Relaxed structures from a DFT study of the etch step CHF3(g) → CHF2 (on 1 N) + F (on 1 Si), with the surface's N-Si parted (CHF3 breaking its C-F bond) on bare β-Si3N4(10-10)

They can include metastable forms, forms that only their symmetry keeps from distorting, and reference structures, such as a clean host or a free molecule. Many lattices were held, and may come from another functional. Learned potentials proposed many of the starting structures, and made any amorphous part.

A slab (1 C, 3 F, 13 H, 48 N and 36 Si atoms), relaxed in r2SCAN+rVV10 with the first 48 atoms held:
101
Lattice="11.5584 0 0 -1.5723 11.451 0 0 0 22.5" pbc="T T F"
H 10.957 0.417 6
H 8.768 2.325 6
H 6.58 4.234 6
H 4.391 6.142 6
H 2.203 8.051 6
H 0.014 9.96 6
H 4.838 0.961 7.159
H 2.649 2.869 7.159
H 0.461 4.778 7.159
H 9.831 6.686 7.159
H 7.642 8.595 7.159
H 5.454 10.504 7.159
Si 10.872 0.317 7.477
Si 8.683 2.225 7.477
Si 6.495 4.134 7.477
Si 4.306 6.042 7.477
Si 2.118 7.951 7.477
Si -0.071 9.859 7.477
N 5.232 0.477 7.955
N 9.247 0.663 7.975
N 3.044 2.386 7.955
N 7.058 2.571 7.975
N 0.855 4.294 7.955
N 4.87 4.48 7.975
N 10.225 6.203 7.955
N 2.681 6.388 7.975
N 8.037 8.111 7.955
N 0.493 8.297 7.975
N 5.848 10.02 7.955
N 9.863 10.205 7.975
N 0.355 1.511 8.179
N 9.725 3.42 8.179
N 7.536 5.328 8.179
N 5.348 7.237 8.179
N 3.159 9.145 8.179
N 0.971 11.054 8.179
Si 1.998 1.187 8.629
Si -0.191 3.095 8.629
Si 9.18 5.003 8.629
Si 6.991 6.912 8.629
Si 4.803 8.82 8.629
Si 2.614 10.729 8.629
Si 6.138 1.516 8.997
Si 3.95 3.425 8.997
Si 1.761 5.333 8.997
Si -0.427 7.242 8.997
Si 8.943 9.15 8.997
Si 6.754 11.059 8.997
N 7.244 0.57 9.937
N 5.074 2.527 9.905
N 2.898 4.432 9.923
N 0.689 6.327 9.922
N 10.069 8.229 9.907
N 7.887 10.166 9.91
N 2.787 10.89 10.341
N 2.007 1.153 10.442
N -0.046 3.22 10.357
N 7.099 7.038 10.366
N 4.911 8.93 10.38
N 9.124 4.923 10.474
Si 3.927 10.037 11.29
Si 3.427 0.5 11.392
Si 1.189 2.476 11.375
Si 10.633 4.342 11.394
Si 8.353 6.348 11.4
Si 6.212 8.209 11.351
Si 7.413 0.789 11.635
Si 5.193 2.62 11.647
Si 2.962 4.51 11.682
Si 0.769 6.466 11.691
Si 10.212 8.356 11.667
Si 8.005 10.23 11.661
Si 8.075 3.726 11.805
N 6.961 2.461 11.87
N 9.745 10.055 11.922
Si -0.69 11.281 11.915
N 9.073 0.453 12.04
N 4.692 4.274 12.036
N 2.506 6.191 12.034
N 0.344 8.119 12.042
Si 3.564 7.425 12.212
N 0.194 1.317 12.333
Si 10.144 1.66 12.308
N 9.596 3.211 12.339
N 7.37 5.168 12.345
Si 5.758 5.49 12.252
N 5.187 7.05 12.332
N 2.995 8.977 12.344
N 0.86 10.837 12.337
N 4.827 11.064 12.343
N 4.316 1.459 12.358
N 2.061 3.373 12.389
N -0.155 5.332 12.389
N 9.221 7.28 12.372
N 7.005 9.176 12.371
Si 1.328 9.26 12.792
C 4.611 11.093 13.75
H 3.587 11.347 14.037
F 7.009 0.62 14.268
F 1.298 9.126 14.369
F 4.963 9.93 14.354

A slab (1 C, 3 F, 13 H, 48 N and 36 Si atoms), relaxed in r2SCAN+rVV10 with the first 48 atoms held:
101
Lattice="11.5584 0 0 -1.5723 11.451 0 0 0 22.5" pbc="T T F"
H 10.957 0.417 6
H 8.768 2.325 6
H 6.58 4.234 6
H 4.391 6.142 6
H 2.203 8.051 6
H 0.014 9.96 6
H 4.838 0.961 7.159
H 2.649 2.869 7.159
H 0.461 4.778 7.159
H 9.831 6.686 7.159
H 7.642 8.595 7.159
H 5.454 10.504 7.159
Si 10.872 0.317 7.477
Si 8.683 2.225 7.477
Si 6.495 4.134 7.477
Si 4.306 6.042 7.477
Si 2.118 7.951 7.477
Si -0.071 9.859 7.477
N 5.232 0.477 7.955
N 9.247 0.663 7.975
N 3.044 2.386 7.955
N 7.058 2.571 7.975
N 0.855 4.294 7.955
N 4.87 4.48 7.975
N 10.225 6.203 7.955
N 2.681 6.388 7.975
N 8.037 8.111 7.955
N 0.493 8.297 7.975
N 5.848 10.02 7.955
N 9.863 10.205 7.975
N 0.355 1.511 8.179
N 9.725 3.42 8.179
N 7.536 5.328 8.179
N 5.348 7.237 8.179
N 3.159 9.145 8.179
N 0.971 11.054 8.179
Si 1.998 1.187 8.629
Si -0.191 3.095 8.629
Si 9.18 5.003 8.629
Si 6.991 6.912 8.629
Si 4.803 8.82 8.629
Si 2.614 10.729 8.629
Si 6.138 1.516 8.997
Si 3.95 3.425 8.997
Si 1.761 5.333 8.997
Si -0.427 7.242 8.997
Si 8.943 9.15 8.997
Si 6.754 11.059 8.997
N 7.289 0.628 9.916
N 5.083 2.533 9.919
N 2.895 4.42 9.912
N 0.694 6.337 9.915
N 10.027 8.183 9.941
N 7.872 10.151 9.905
N 2.787 10.892 10.335
N -0.068 3.223 10.366
N 9.285 5.097 10.383
N 7.137 7.046 10.365
N 4.807 8.789 10.439
N 1.953 1.119 10.465
Si 10.615 4.391 11.346
Si 8.369 6.269 11.282
Si 3.427 0.465 11.403
Si 1.182 2.505 11.396
Si 6.228 8.197 11.386
Si 3.935 10.099 11.387
Si 10.274 8.446 11.637
Si 7.339 0.668 11.67
Si 5.139 2.588 11.673
Si 2.972 4.546 11.666
Si 0.805 6.475 11.674
Si 8.011 10.256 11.651
Si -0.655 11.335 11.84
N 2.552 6.239 11.933
Si 3.628 7.509 11.928
N 9.764 10.098 11.867
N 9.069 0.458 12.032
N 6.88 2.365 12.019
N 4.7 4.272 12.04
Si 7.963 3.578 12.142
N 0.339 8.117 12.055
N 0.195 1.34 12.344
Si 10.146 1.662 12.254
N 9.579 3.231 12.333
N 7.399 5.147 12.318
Si 5.753 5.492 12.27
N 5.215 7.045 12.335
N 2.961 8.969 12.326
N 0.847 10.814 12.327
N 4.19 1.501 12.38
N 2.018 3.459 12.384
N -0.19 5.382 12.375
N 9.224 7.279 12.351
N 7.119 9.114 12.37
N 4.85 11 12.371
Si 1.347 9.26 12.823
C 9.282 7.105 13.766
H 9.886 6.246 14.074
F 8.038 6.99 14.315
F 9.845 8.234 14.3
F 1.248 9.111 14.391

A slab (1 C, 3 F, 13 H, 48 N and 36 Si atoms), relaxed in r2SCAN+rVV10 with the first 48 atoms held:
101
Lattice="11.5584 0 0 -1.5723 11.451 0 0 0 22.5" pbc="T T F"
H 10.957 0.417 6
H 8.768 2.325 6
H 6.58 4.234 6
H 4.391 6.142 6
H 2.203 8.051 6
H 0.014 9.96 6
H 4.838 0.961 7.159
H 2.649 2.869 7.159
H 0.461 4.778 7.159
H 9.831 6.686 7.159
H 7.642 8.595 7.159
H 5.454 10.504 7.159
Si 10.872 0.317 7.477
Si 8.683 2.225 7.477
Si 6.495 4.134 7.477
Si 4.306 6.042 7.477
Si 2.118 7.951 7.477
Si -0.071 9.859 7.477
N 5.232 0.477 7.955
N 9.247 0.663 7.975
N 3.044 2.386 7.955
N 7.058 2.571 7.975
N 0.855 4.294 7.955
N 4.87 4.48 7.975
N 10.225 6.203 7.955
N 2.681 6.388 7.975
N 8.037 8.111 7.955
N 0.493 8.297 7.975
N 5.848 10.02 7.955
N 9.863 10.205 7.975
N 0.355 1.511 8.179
N 9.725 3.42 8.179
N 7.536 5.328 8.179
N 5.348 7.237 8.179
N 3.159 9.145 8.179
N 0.971 11.054 8.179
Si 1.998 1.187 8.629
Si -0.191 3.095 8.629
Si 9.18 5.003 8.629
Si 6.991 6.912 8.629
Si 4.803 8.82 8.629
Si 2.614 10.729 8.629
Si 6.138 1.516 8.997
Si 3.95 3.425 8.997
Si 1.761 5.333 8.997
Si -0.427 7.242 8.997
Si 8.943 9.15 8.997
Si 6.754 11.059 8.997
N 7.275 0.607 9.901
N 5.068 2.52 9.903
N 2.899 4.424 9.901
N 0.69 6.335 9.903
N 10.075 8.232 9.901
N 7.865 10.146 9.904
N -0.035 3.247 10.359
N 7.146 7.064 10.361
N 2.769 10.881 10.359
N 1.975 1.138 10.47
N 9.157 4.955 10.473
N 4.78 8.773 10.473
Si 3.469 0.562 11.398
Si 1.201 2.538 11.399
Si 10.654 4.377 11.4
Si 8.385 6.357 11.4
Si 6.275 8.199 11.399
Si 4.003 10.175 11.4
Si 7.387 0.759 11.647
Si 5.219 2.647 11.649
Si 3.011 4.575 11.647
Si 0.843 6.464 11.649
Si 10.199 8.394 11.642
Si 8.024 10.286 11.647
Si 8.087 3.732 11.831
Si 3.708 7.551 11.832
N 9.783 10.109 11.845
Si -0.669 11.365 11.839
N 6.979 2.477 11.863
N 2.602 6.293 11.864
N 9.104 0.496 12.002
N 4.728 4.312 12.005
N 0.354 8.128 11.998
Si 10.163 1.693 12.323
Si 5.787 5.515 12.302
Si 1.406 9.329 12.323
N 0.222 1.371 12.36
N 4.275 1.552 12.378
N 9.623 3.252 12.359
N 2.073 3.475 12.374
N 7.405 5.19 12.362
N -0.107 5.375 12.379
N 5.246 7.073 12.36
N 9.252 7.3 12.38
N 3.025 9.006 12.362
N 7.09 9.183 12.385
N 0.869 10.888 12.358
N 4.883 11.105 12.375
H 8.625 8.689 14.305
F -1.029 9.204 14.736
F 8.895 10.637 14.764
C 9.201 9.334 14.973
F 8.988 9.066 16.26

A slab (1 C, 3 F, 13 H, 48 N and 36 Si atoms), relaxed in r2SCAN+rVV10 with the first 48 atoms held:
101
Lattice="11.5584 0 0 -1.5723 11.451 0 0 0 22.5" pbc="T T F"
H 10.957 0.417 6
H 8.768 2.325 6
H 6.58 4.234 6
H 4.391 6.142 6
H 2.203 8.051 6
H 0.014 9.96 6
H 4.838 0.961 7.159
H 2.649 2.869 7.159
H 0.461 4.778 7.159
H 9.831 6.686 7.159
H 7.642 8.595 7.159
H 5.454 10.504 7.159
Si 10.872 0.317 7.477
Si 8.683 2.225 7.477
Si 6.495 4.134 7.477
Si 4.306 6.042 7.477
Si 2.118 7.951 7.477
Si -0.071 9.859 7.477
N 5.232 0.477 7.955
N 9.247 0.663 7.975
N 3.044 2.386 7.955
N 7.058 2.571 7.975
N 0.855 4.294 7.955
N 4.87 4.48 7.975
N 10.225 6.203 7.955
N 2.681 6.388 7.975
N 8.037 8.111 7.955
N 0.493 8.297 7.975
N 5.848 10.02 7.955
N 9.863 10.205 7.975
N 0.355 1.511 8.179
N 9.725 3.42 8.179
N 7.536 5.328 8.179
N 5.348 7.237 8.179
N 3.159 9.145 8.179
N 0.971 11.054 8.179
Si 1.998 1.187 8.629
Si -0.191 3.095 8.629
Si 9.18 5.003 8.629
Si 6.991 6.912 8.629
Si 4.803 8.82 8.629
Si 2.614 10.729 8.629
Si 6.138 1.516 8.997
Si 3.95 3.425 8.997
Si 1.761 5.333 8.997
Si -0.427 7.242 8.997
Si 8.943 9.15 8.997
Si 6.754 11.059 8.997
N 7.279 0.609 9.903
N 5.068 2.521 9.905
N 2.895 4.42 9.903
N 0.687 6.333 9.905
N 10.078 8.237 9.903
N 7.87 10.15 9.905
N 2.789 10.902 10.346
N -0.039 3.242 10.361
N 7.141 7.06 10.361
N 1.97 1.134 10.468
N 9.154 4.952 10.47
N 4.773 8.767 10.471
Si 3.468 0.544 11.393
Si 1.201 2.536 11.4
Si 10.651 4.379 11.398
Si 8.382 6.356 11.398
Si 6.269 8.197 11.4
Si 3.984 10.169 11.399
Si 7.381 0.749 11.648
Si 3.004 4.576 11.648
Si 5.211 2.64 11.65
Si 0.837 6.473 11.653
Si 10.202 8.387 11.651
Si 8.025 10.275 11.65
Si 8.08 3.727 11.822
Si 3.699 7.559 11.809
Si -0.659 11.36 11.805
N 6.972 2.47 11.87
N 2.598 6.293 11.864
N 9.784 10.107 11.864
N 9.1 0.487 12.009
N 4.721 4.306 12.009
N 0.349 8.125 12.032
Si 10.164 1.692 12.282
Si 5.781 5.514 12.281
N 3.013 9.005 12.35
N 0.869 10.877 12.338
N 0.221 1.362 12.351
N 4.26 1.548 12.379
N 9.618 3.249 12.352
N 2.069 3.473 12.381
N 7.398 5.184 12.354
N -0.1 5.366 12.38
N 5.235 7.069 12.35
N 9.254 7.289 12.377
N 7.077 9.184 12.383
N 4.868 11.1 12.378
Si 1.384 9.305 12.506
F 1.222 9.192 14.48
F 2.61 10.886 14.87
C 1.588 10.283 15.396
F 0.538 11.06 15.452
H 1.801 9.769 16.332
